Relaxed crystal structures

NiCuH2 (R-3m), relaxed in r2SCAN:
{"group": "R-3m", "cell": {"a": 2.653, "c": 13.102}, "sites": [["Ni", "3a", 0, 0, 0], ["Cu", "3b", 0, 0, 0.5], ["H", "6c", 0, 0, 0.2679]]}

CaH (Fm-3m), relaxed in r2SCAN:
{"group": "Fm-3m", "cell": {"a": 5.136}, "sites": [["Ca", "4a", 0, 0, 0], ["H", "4b", 0.5, 0.5, 0.5]]}

Ca2H (R-3m), no spin, relaxed in r2SCAN:
{"group": "R-3m", "cell": {"a": 3.786, "c": 18.404}, "sites": [["Ca", "6c", 0, 0, 0.2533], ["H", "3a", 0, 0, 0]]}

NiRhH2 (R-3m), relaxed in r2SCAN:
{"group": "R-3m", "cell": {"a": 2.749, "c": 13.202}, "sites": [["Ni", "3a", 0, 0, 0], ["Rh", "3b", 0, 0, 0.5], ["H", "6c", 0, 0, 0.2579]]}

RhH (Fm-3m), no spin, relaxed in r2SCAN:
{"group": "Fm-3m", "cell": {"a": 4.008}, "sites": [["Rh", "4a", 0, 0, 0], ["H", "4b", 0.5, 0.5, 0.5]]}

Ni3RhH4 (Pm-3m), relaxed in r2SCAN:
{"group": "Pm-3m", "cell": {"a": 3.785}, "sites": [["Rh", "1a", 0, 0, 0], ["Ni", "3c", 0, 0.5, 0.5], ["H", "1b", 0.5, 0.5, 0.5], ["H", "3d", 0.5, 0, 0]]}

LiNi3H4 (Pm-3m), relaxed in PBE:
{"group": "Pm-3m", "cell": {"a": 3.708}, "sites": [["Li", "1a", 0, 0, 0], ["Ni", "3c", 0, 0.5, 0.5], ["H", "1b", 0.5, 0.5, 0.5], ["H", "3d", 0.5, 0, 0]]}

Ni2RhH3 (I4/mmm), relaxed in r2SCAN:
{"group": "I4/mmm", "cell": {"a": 2.748, "c": 11.028}, "sites": [["Rh", "2a", 0, 0, 0], ["Ni", "4e", 0, 0, 0.3263], ["H", "2b", 0, 0, 0.5], ["H", "4e", 0, 0, 0.1721]]}
